Relaxed point defects in WAl2O6 (P321)

Each is one defect in a periodic cell, named by the atoms that it adds and removes. Nearby atoms may have rearranged, and its site needn't be the most stable one. Unless it was free, the lattice is the bulk crystal's, which may come from another functional.

One interstitial F atom (Al18FO54W9, charge +3), loosely relaxed in r2SCAN:
82
Lattice="8.2691 0 -4.3486 -4.1345 7.1612 -4.3486 4.1345 7.1612 4.3486" pbc="T T T"
W 4.092 7.155 -8.642
Al 5.458 4.887 -6.59
Al 1.573 7.139 -6.57
Al 5.438 9.383 -6.531
O 6.991 8.665 -5.562
O 4.134 4.022 -5.508
O 6.856 4.095 -5.459
O 0.08 6.381 -5.492
O 5.481 11.009 -5.453
O 5.649 6.411 -5.449
O 1.436 8.812 -5.387
O 2.802 6.39 -5.325
O 4.033 8.775 -5.274
Al 2.677 4.715 -4.375
Al -1.306 7.107 -4.43
W 4.344 7.093 -4.43
Al 2.792 9.946 -4.374
Al 6.826 2.567 -4.328
Al 7.234 7.167 -4.31
Al 6.741 11.78 -4.282
O 1.224 7.967 -4.145
O 0.017 8.072 -3.468
O 4.135 5.533 -3.361
O 6.929 0.889 -3.258
O 2.664 3.151 -3.302
O -2.693 7.895 -3.315
O 5.647 7.891 -3.343
O 8.198 12.717 -3.289
O 8.267 3.164 -3.172
O -1.336 5.606 -3.214
O 6.942 5.609 -3.22
O 8.459 7.961 -3.208
O 6.842 10.236 -3.212
O 4.128 10.298 -3.153
O 1.373 10.419 -3.214
O 5.552 12.712 -3.172
O 5.506 3.221 -3.149
O 1.462 5.619 -3.146
F 3.087 7.829 -2.96
W 3.989 2.475 -2.306
W 0.025 4.767 -2.159
W 8.345 4.812 -2.196
Al 1.349 12.189 -2.175
Al 1.203 2.191 -2.107
Al 5.463 4.968 -2.146
Al 9.894 7.196 -2.148
Al 5.447 9.351 -2.147
W 8.29 9.557 -2.15
W 0.042 9.711 -2.069
W 4.153 11.92 -2.099
Al 1.736 7.032 -1.932
O 2.766 1.58 -1.181
O 4.136 3.976 -1.155
O 1.431 8.712 -1.213
O 1.351 3.868 -1.115
O 6.846 4.159 -1.136
O 0.185 6.392 -1.115
O 8.437 6.38 -1.114
O 6.929 8.713 -1.127
O 9.7 8.795 -1.117
O 5.497 11.063 -1.097
O 0.006 11.211 -1.075
O 2.692 11.235 -1.104
O -0.104 1.602 -0.991
O 11.054 6.286 -0.993
O 5.605 6.457 -1.022
O 4.108 8.778 -0.962
O 1.404 13.605 -1.026
O 2.899 6.193 -0.93
Al 2.728 4.589 0.027
Al 7.144 7.137 0.003
Al 2.709 9.697 0.027
W 4.226 7.169 0.074
O 2.824 8.038 1.04
O 4.119 5.548 1.083
O 6.936 5.586 1.141
O 5.63 7.899 1.084
O 1.362 10.434 1.111
O 2.735 3.103 1.164
O 1.468 5.565 1.16
O 8.428 7.97 1.152
O 4.141 10.335 1.163

One interstitial F atom (Al18FO54W9, atomic moments summing to 0.9 μB), loosely relaxed in r2SCAN:
82
Lattice="8.2691 0 -4.3486 -4.1345 7.1612 -4.3486 4.1345 7.1612 4.3486" pbc="T T T"
W 4.162 7.187 -8.569
Al 1.539 7.151 -6.554
Al 5.435 4.887 -6.532
F 3.936 7.439 -6.508
Al 5.476 9.417 -6.519
O 1.489 8.767 -5.559
O 4.089 3.973 -5.518
O 6.823 4.054 -5.473
O 0.104 6.389 -5.466
O 6.911 8.699 -5.517
O 5.507 11.075 -5.478
O 2.639 6.173 -5.262
O 5.637 6.35 -5.33
O 4.199 9.009 -5.14
W 4.097 7.113 -4.488
Al 6.767 2.559 -4.401
Al -1.162 7.171 -4.365
Al 6.826 11.782 -4.367
Al 2.649 4.566 -4.334
Al 7.077 7.14 -4.345
Al 2.661 9.738 -4.309
O 6.649 0.9 -3.577
O -2.556 7.954 -3.412
O 2.805 8.015 -3.36
O 8.218 12.619 -3.374
O 5.452 3.322 -3.251
O 4.063 5.589 -3.336
O 5.537 7.857 -3.349
O 6.79 10.228 -3.26
O 2.688 3.078 -3.23
O 1.419 5.524 -3.164
O -1.366 5.593 -3.194
O 6.908 5.597 -3.188
O 0.166 7.942 -3.245
O 8.377 7.924 -3.244
O 1.337 10.462 -3.23
O 5.55 12.703 -3.181
O 8.222 3.108 -3.144
O 4.076 10.329 -3.145
W 4.147 2.403 -2.207
W 0.015 4.777 -2.151
Al 5.402 4.982 -2.19
Al 9.876 7.149 -2.153
Al 1.621 7.152 -2.192
Al 5.379 9.327 -2.194
W 0.033 9.534 -2.193
W 8.231 9.527 -2.225
Al 1.275 2.193 -2.146
W 8.263 4.776 -2.137
W 4.138 11.929 -2.129
Al 1.268 12.132 -2.147
O 2.794 1.571 -1.162
O 4.11 3.999 -1.159
O 6.873 8.699 -1.168
O 1.433 8.76 -1.158
O 9.657 8.782 -1.218
O -0.013 11.135 -1.16
O 1.328 3.852 -1.097
O 6.821 4.095 -1.105
O 0.132 6.368 -1.116
O 8.396 6.373 -1.101
O 5.444 11.001 -1.108
O 2.681 11.248 -1.093
O -0.065 1.589 -0.999
O 2.793 6.277 -1.026
O 11.1 6.292 -1.013
O 5.569 6.433 -1.028
O 4.042 8.755 -1.026
O 1.392 13.612 -1.009
Al 2.661 4.608 0.005
Al 7.069 7.149 0.007
W 4.132 7.157 0.016
Al 2.671 9.71 0.012
O 4.052 5.55 1.035
O 5.563 7.889 1.038
O 2.785 8.027 1.035
O 2.718 3.099 1.121
O 8.337 7.95 1.121
O 1.325 10.428 1.104
O 1.404 5.545 1.153
O 6.89 5.6 1.17
O 4.11 10.314 1.166

One interstitial F atom (Al18FO54W9, charge +2, atomic moments summing to 0.9 μB), loosely relaxed in r2SCAN:
82
Lattice="8.2691 0 -4.3486 -4.1345 7.1612 -4.3486 4.1345 7.1612 4.3486" pbc="T T T"
Al 1.639 7.158 -6.558
Al 5.43 4.958 -6.522
Al 5.4 9.345 -6.503
O 4.13 3.973 -5.51
O 6.83 4.055 -5.476
O 1.364 8.676 -5.512
O 6.88 8.682 -5.487
O 5.44 11.011 -5.452
O 0.102 6.328 -5.445
O 2.797 6.264 -5.368
O 5.574 6.415 -5.383
O 4.032 8.76 -5.351
Al 6.793 2.532 -4.362
W 4.156 7.144 -4.351
Al 2.507 9.572 -4.4
Al 2.724 4.601 -4.323
Al 7.103 7.121 -4.349
Al -1.23 7.151 -4.311
Al 6.809 11.729 -4.347
W 8.265 14.294 -4.35
O 3.31 11.852 -3.759
O 6.94 0.867 -3.321
O 4.055 5.531 -3.32
O 5.606 7.807 -3.307
O -2.712 7.873 -3.31
O 2.783 8.011 -3.317
O 8.198 12.691 -3.321
O 2.693 3.05 -3.249
O 8.227 3.158 -3.179
O 5.473 3.252 -3.216
O 1.422 5.513 -3.206
O -1.368 5.58 -3.209
O 6.91 5.551 -3.202
O 0.114 7.903 -3.233
O 8.412 7.922 -3.226
O 6.843 10.198 -3.222
O 1.309 10.415 -3.229
F 4.321 10.055 -3.115
O 5.604 12.67 -3.145
W 8.338 9.565 -2.253
Al 1.249 2.176 -2.179
W 4.094 2.344 -2.213
W 0.009 4.742 -2.164
W 8.374 4.811 -2.24
Al 5.398 4.928 -2.207
Al 1.603 7.113 -2.17
Al 9.887 7.182 -2.161
W -0.015 9.472 -2.182
Al 5.518 9.199 -2.101
Al 1.193 12.047 -2.107
W 4.256 11.929 -2.019
O 2.751 1.513 -1.158
O 4.116 3.942 -1.161
O 6.756 3.918 -1.225
O 1.418 8.734 -1.157
O 9.695 8.753 -1.155
O 2.738 11.165 -1.217
O 1.333 3.828 -1.124
O 0.133 6.341 -1.121
O 8.375 6.346 -1.133
O 6.955 8.709 -1.139
O 5.498 10.968 -1.093
O -0.042 11.1 -1.123
O -0.082 1.576 -1.03
O 2.808 6.238 -1.036
O 11.049 6.257 -1.029
O 5.598 6.376 -1.028
O 4.086 8.705 -1.025
O 1.437 13.544 -1.02
Al 7.104 7.261 -0.06
Al 2.699 4.536 -0.037
W 4.149 7.091 0.01
Al 2.703 9.639 -0.023
O 4.04 5.502 1.04
O 5.569 7.88 1.021
O 2.807 7.999 1.021
O 2.687 3.05 1.13
O 1.446 5.54 1.115
O 8.415 7.897 1.11
O 4.109 10.302 1.13
O 1.372 10.434 1.076
O 6.738 5.762 1.168

One interstitial F atom (Al36FO108W18, charge -1), relaxed in r2SCAN:
163
Lattice="8.2691 0 -8.6971 -4.1345 7.1612 -8.6971 4.1345 7.1612 8.6971" pbc="T T T"
W 4.135 7.169 -17.247
F 4.095 7.214 -15.226
O 5.689 6.31 -13.959
O 2.613 6.228 -13.937
O 4.115 8.962 -13.914
W 4.132 7.166 -13.204
O 4.045 5.593 -12.044
O 5.547 7.858 -12.042
O 2.82 8.028 -12.042
Al 5.388 4.976 -10.914
Al 1.616 7.17 -10.909
Al 5.406 9.336 -10.912
O 4.096 4.002 -9.876
O 6.894 8.706 -9.874
O 1.422 8.777 -9.873
O 6.816 4.069 -9.822
O 0.118 6.388 -9.82
O 5.48 11.031 -9.817
O 2.785 6.289 -9.733
O 5.57 6.426 -9.733
O 4.058 8.768 -9.734
Al 6.779 2.546 -8.746
Al 2.664 4.607 -8.712
Al -1.185 7.177 -8.741
W 4.138 7.161 -8.714
Al 7.086 7.161 -8.711
Al 2.665 9.716 -8.711
Al 6.821 11.764 -8.737
O 6.724 0.926 -7.844
O -2.562 8.008 -7.809
O 8.236 12.55 -7.801
O 4.054 5.557 -7.675
O 5.569 7.89 -7.676
O 2.792 8.036 -7.675
O 2.692 3.094 -7.587
O 5.454 3.31 -7.593
O 1.416 5.55 -7.557
O 6.897 5.608 -7.558
O 0.143 7.948 -7.592
O 8.384 7.94 -7.588
O 6.818 10.23 -7.591
O 4.104 10.326 -7.557
O 1.339 10.449 -7.587
O 8.238 3.149 -7.527
O -1.378 5.608 -7.536
O 5.559 12.716 -7.531
W 4.142 2.399 -6.548
W 0.008 4.78 -6.512
W 8.266 4.773 -6.511
Al 5.412 4.958 -6.533
Al 1.593 7.16 -6.532
Al 5.409 9.366 -6.533
W 0.014 9.54 -6.549
W 8.26 9.543 -6.547
W 4.142 11.929 -6.509
O 2.759 1.573 -5.498
O 5.566 1.612 -5.531
O 1.337 3.872 -5.472
O 9.625 3.917 -5.477
O -1.419 4.038 -5.478
O 4.105 4 -5.501
O 6.819 4.096 -5.468
O 0.139 6.372 -5.471
O 8.387 6.378 -5.472
O -1.375 8.705 -5.524
O 6.89 8.71 -5.503
O 1.418 8.77 -5.502
O 9.669 8.759 -5.499
O 5.452 11.015 -5.47
O -0.012 11.151 -5.5
O 2.691 11.232 -5.471
O 8.233 11.16 -5.523
O 4.212 13.535 -5.477
O 2.79 6.287 -5.383
O 5.569 6.431 -5.383
O 4.054 8.765 -5.383
Al 2.661 4.609 -4.352
Al 7.087 7.155 -4.351
Al 2.667 9.717 -4.351
Al 6.82 2.57 -4.313
Al -1.188 7.137 -4.321
W 4.138 7.161 -4.348
Al 6.78 11.779 -4.315
O 4.274 0.791 -3.257
O 4.062 5.556 -3.321
O 5.565 7.897 -3.321
O 2.786 8.03 -3.322
O -1.449 10.23 -3.256
O 9.586 10.466 -3.261
O -0.025 3.149 -3.19
O 2.695 3.092 -3.24
O 8.243 3.191 -3.154
O 5.481 3.308 -3.241
O 1.415 5.539 -3.194
O -1.356 5.589 -3.171
O 6.907 5.615 -3.19
O 9.694 5.564 -3.186
O 0.127 7.926 -3.243
O 8.383 7.946 -3.242
O 4.092 10.33 -3.193
O 6.802 10.251 -3.244
O 1.334 10.447 -3.24
O 5.524 12.703 -3.161
O 2.744 12.773 -3.188
Al 1.264 2.179 -2.152
W 4.142 2.395 -2.215
Al 5.428 4.955 -2.176
Al 1.581 7.15 -2.178
Al 5.404 9.381 -2.177
W 0.008 9.541 -2.217
W 8.262 9.548 -2.22
W 0.005 4.754 -2.148
W 8.293 4.788 -2.139
Al 9.894 7.163 -2.149
W 4.117 11.943 -2.145
Al 1.258 12.145 -2.147
O 2.782 1.559 -1.199
O 4.117 3.998 -1.161
O 6.887 8.726 -1.163
O 1.408 8.76 -1.162
O 9.668 8.792 -1.209
O -0.035 11.136 -1.196
O 1.337 3.853 -1.107
O 6.83 4.091 -1.111
O 0.128 6.366 -1.117
O 8.405 6.394 -1.103
O 5.451 11.029 -1.114
O 2.671 11.241 -1.105
O -0.082 1.574 -1.015
O 2.791 6.283 -1.034
O 11.097 6.294 -1.016
O 5.571 6.436 -1.034
O 4.049 8.766 -1.035
O 1.405 13.616 -1.015
Al 2.668 4.614 -0.007
W 4.137 7.161 0.002
Al 7.077 7.163 -0.007
Al 2.666 9.707 -0.007
O 4.062 5.556 1.026
O 5.564 7.899 1.027
O 2.785 8.028 1.027
O 2.717 3.12 1.122
O 1.404 5.559 1.138
O 6.893 5.595 1.141
O 8.34 7.952 1.122
O 4.118 10.328 1.14
O 1.349 10.409 1.121
Al 1.305 2.245 2.176
Al 5.421 4.944 2.171
Al 1.576 7.159 2.171
Al 9.815 7.164 2.164
Al 5.418 9.381 2.172
Al 1.3 12.069 2.169
O 2.788 6.291 3.309
O 5.569 6.429 3.309
O 4.058 8.766 3.309
Al 2.676 4.613 4.346
W 4.139 7.162 4.339
Al 7.078 7.171 4.345
Al 2.659 9.703 4.344
O 4.055 5.555 5.367
O 5.571 7.893 5.367
O 2.789 8.037 5.368

One interstitial F atom (Al36FO108W18, charge +1), loosely relaxed in r2SCAN:
163
Lattice="8.2691 0 -8.6971 -4.1345 7.1612 -8.6971 4.1345 7.1612 8.6971" pbc="T T T"
O 5.577 6.443 -14.066
O 4.057 8.772 -14.079
O 2.799 6.298 -14.044
W 4.153 7.188 -13.031
O 4.075 5.569 -12.001
O 5.576 7.906 -11.999
O 2.789 8.048 -12.01
Al 5.423 4.971 -10.859
Al 1.574 7.158 -10.888
Al 5.412 9.384 -10.85
O 1.354 8.735 -9.882
O 4.114 4.004 -9.849
O 6.821 4.084 -9.815
O 0.11 6.374 -9.821
O 6.893 8.726 -9.834
O 5.434 11.045 -9.776
O 2.79 6.301 -9.724
O 5.564 6.451 -9.729
O 4.035 8.803 -9.699
Al 2.508 9.666 -8.806
Al 6.801 2.562 -8.694
Al 2.668 4.616 -8.701
Al -1.19 7.169 -8.711
W 4.136 7.172 -8.692
Al 7.091 7.158 -8.692
Al 6.808 11.764 -8.678
O 3.344 11.851 -7.985
O 6.944 0.894 -7.67
O 4.051 5.567 -7.665
O -2.698 7.899 -7.675
O 5.594 7.85 -7.651
O 2.77 8.068 -7.681
O 8.21 12.72 -7.665
O 2.694 3.089 -7.584
O 8.247 3.17 -7.551
O 5.463 3.294 -7.576
O -1.374 5.616 -7.553
O 1.416 5.561 -7.553
O 0.119 7.946 -7.585
O 8.4 7.951 -7.571
O 1.312 10.458 -7.584
O 6.898 5.598 -7.55
O 6.857 10.231 -7.549
O 5.63 12.716 -7.452
F 4.341 10.08 -7.436
W 4.131 2.396 -6.539
W 0.004 4.785 -6.52
W 8.274 4.776 -6.506
Al 5.417 4.954 -6.526
Al 1.597 7.163 -6.525
W -0.013 9.523 -6.537
W 8.325 9.561 -6.548
Al 5.523 9.233 -6.418
W 4.261 11.979 -6.328
O 2.754 1.552 -5.505
O 5.549 1.609 -5.503
O 1.328 3.872 -5.48
O 9.601 3.864 -5.471
O 4.101 3.998 -5.503
O -1.437 4.088 -5.471
O 6.825 4.077 -5.47
O 0.126 6.382 -5.473
O 8.404 6.371 -5.465
O -1.381 8.716 -5.495
O 6.961 8.69 -5.455
O 1.415 8.776 -5.502
O 9.709 8.767 -5.495
O -0.035 11.14 -5.477
O 2.74 11.21 -5.516
O 8.262 11.161 -5.489
O 2.79 6.294 -5.382
O 5.571 6.427 -5.373
O 4.074 8.755 -5.35
O 5.517 10.987 -5.42
O 4.258 13.563 -5.415
Al 6.797 2.556 -4.358
Al 2.641 4.618 -4.368
W 4.145 7.144 -4.33
Al -1.175 7.156 -4.341
Al 7.106 7.153 -4.338
Al 2.667 9.685 -4.332
Al 6.866 11.793 -4.299
O 2.652 3.088 -3.254
O 5.423 3.266 -3.279
O 4.039 5.538 -3.321
O 5.571 7.889 -3.309
O 2.785 8.026 -3.314
O 4.231 0.774 -3.245
O -0.039 3.169 -3.199
O 8.265 3.169 -3.215
O 9.667 5.545 -3.189
O -1.374 5.612 -3.196
O 1.403 5.555 -3.203
O 6.89 5.609 -3.213
O 0.119 7.95 -3.226
O 8.397 7.949 -3.213
O -1.449 10.252 -3.211
O 4.106 10.328 -3.203
O 6.835 10.257 -3.229
O 1.332 10.449 -3.234
O 9.613 10.463 -3.237
O 5.554 12.71 -3.193
O 2.756 12.76 -3.205
Al 1.252 2.209 -2.17
W 4.091 2.395 -2.243
W 0.003 4.778 -2.156
W 8.256 4.768 -2.167
Al 5.395 4.945 -2.201
Al 1.58 7.162 -2.173
Al 9.839 7.157 -2.153
Al 5.415 9.381 -2.182
W 0.002 9.549 -2.183
W 8.299 9.57 -2.209
W 4.134 11.936 -2.15
Al 1.277 12.106 -2.179
O 6.74 3.982 -1.286
O 2.741 1.557 -1.166
O 4.087 3.984 -1.171
O 6.886 8.759 -1.167
O 1.324 3.869 -1.121
O 0.12 6.38 -1.117
O 8.357 6.382 -1.118
O 1.411 8.772 -1.148
O 9.675 8.776 -1.143
O 5.465 11.04 -1.119
O -0.027 11.157 -1.142
O 2.691 11.233 -1.121
O -0.091 1.605 -1.033
O 2.783 6.285 -1.037
O 11.041 6.285 -1.011
O 5.567 6.424 -1.038
O 4.056 8.765 -1.039
O 1.433 13.589 -1.04
Al 7.085 7.294 -0.062
Al 2.657 4.606 -0.004
W 4.134 7.156 -0.013
Al 2.681 9.708 -0.01
W 0.011 14.318 -0.01
O 4.035 5.555 1.031
O 5.56 7.921 1.014
O 2.79 8.034 1.024
O 2.695 3.086 1.121
O 1.409 5.553 1.145
O 8.41 7.948 1.118
O 4.108 10.334 1.144
O 1.356 10.458 1.117
O 6.744 5.813 1.205
Al 1.272 2.215 2.165
Al 5.332 4.94 2.228
Al 1.594 7.154 2.169
Al 9.915 7.209 2.166
Al 5.405 9.377 2.173
Al 1.289 12.136 2.186
O 2.783 6.275 3.321
O 5.558 6.415 3.343
O 4.058 8.762 3.322
Al 2.679 9.726 4.34
Al 2.652 4.596 4.357
W 4.105 7.161 4.363
Al 7.03 7.185 4.381
O 4.043 5.554 5.389
O 5.549 7.895 5.385
O 2.776 8.033 5.391
